Relaxed surfaces of LaRbSi2Te2O12 (P-3)

Miller indices refer to the conventional cell with roughly a = 4.9 Å, c = 11.6 Å. A slab's termination, or an adsorbate's site, needn't be the most stable one. Unless it was free, the lattice is the bulk crystal's, which may come from another functional.

A (0001) slab (2 La, 24 O, 2 Rb, 4 Si and 4 Te atoms), relaxed in r2SCAN+rVV10:
36
Lattice="4.9449 0 0 0 8.5648 0 0 0 27.4539" pbc="T T F"
Rb 0.009 8.532 8.226
O 1.899 0.081 10.084
O 3.941 1.56 10.091
O 1.621 2.594 10.059
O 4.325 4.387 10.095
O 1.442 5.881 10.088
O 4.082 6.912 10.122
Te 0.014 2.874 11.013
Si 2.478 1.435 11.069
Si 4.941 5.703 11.071
Te 2.46 7.119 11.079
O 3.035 0.068 12.183
O 1.018 1.623 12.164
O 3.378 2.599 12.159
O 0.592 4.356 12.167
O 3.474 5.874 12.189
O 0.871 6.896 12.193
La 0.002 0.041 13.728
La 2.47 4.241 13.726
O 4.039 1.684 15.295
O 1.455 2.659 15.29
O 4.382 4.214 15.271
O 1.602 5.951 15.261
O 3.944 6.973 15.265
O 1.88 8.491 15.287
Te 2.459 1.408 16.441
Si 4.94 2.847 16.385
Te 0.012 5.728 16.375
Si 2.476 7.145 16.383
O 3.335 5.935 17.332
O 0.852 1.689 17.395
O 3.476 2.723 17.363
O 0.573 4.201 17.37
O 1.031 6.966 17.366
O 3.092 8.461 17.359
Rb 2.463 4.315 19.228

A (0001) slab (4 La, 48 O, 4 Rb, 8 Si and 8 Te atoms), relaxed in r2SCAN+rVV10 with the first 38 atoms held:
72
Lattice="4.9449 0 0 0 8.5648 0 0 0 39.0079" pbc="T T F"
La 0 0 13.727
La 2.472 4.282 13.727
O 4.058 1.677 15.278
O 1.464 2.675 15.278
O 4.368 4.212 15.278
O 1.585 5.959 15.278
O 3.936 6.958 15.278
O 1.896 8.495 15.278
Te 2.472 1.427 16.408
Si 0 2.855 16.383
Te 0 5.71 16.408
Si 2.472 7.137 16.383
O 0.856 1.667 17.362
O 3.489 2.708 17.362
O 0.601 4.19 17.362
O 3.328 5.95 17.362
O 1.016 6.99 17.362
O 3.073 8.472 17.362
Rb 0 0 19.504
Rb 2.472 4.282 19.504
O 1.872 0.093 21.646
O 3.929 1.574 21.646
O 1.617 2.615 21.646
O 4.344 4.375 21.646
O 1.456 5.857 21.646
O 4.089 6.898 21.646
Si 2.472 1.427 22.625
Te 0 2.855 22.599
Si 0 5.71 22.625
Te 2.472 7.137 22.599
O 3.049 0.07 23.73
O 1.009 1.607 23.73
O 3.36 2.605 23.73
O 0.576 4.352 23.73
O 3.481 5.889 23.73
O 0.887 6.888 23.73
La 0 0 25.281
La 2.472 4.282 25.281
Rb 0.005 8.555 8.224
O 1.898 0.078 10.078
O 3.927 1.565 10.093
O 1.605 2.589 10.063
O 4.327 4.387 10.099
O 1.456 5.872 10.086
O 4.097 6.914 10.116
Te 0.002 2.87 11.023
Si 2.465 1.437 11.072
Si 0.008 5.698 11.067
Te 2.472 7.121 11.067
O 3.036 0.07 12.177
O 1.001 1.605 12.162
O 3.358 2.609 12.16
O 0.591 4.351 12.172
O 3.491 5.889 12.188
O 0.89 6.883 12.191
O 4.06 1.673 26.848
O 1.472 2.678 26.845
O 4.381 4.212 26.831
O 1.583 5.964 26.817
O 3.927 6.958 26.819
O 1.881 8.496 26.836
Si 0.007 2.845 27.936
Te 0 5.726 27.941
Si 2.464 7.149 27.941
Te 2.471 1.413 27.985
O 0.867 1.693 28.945
O 3.49 2.718 28.915
O 0.575 4.205 28.93
O 3.32 5.933 28.892
O 1.016 6.975 28.922
O 3.09 8.46 28.909
Rb 2.468 4.292 30.784
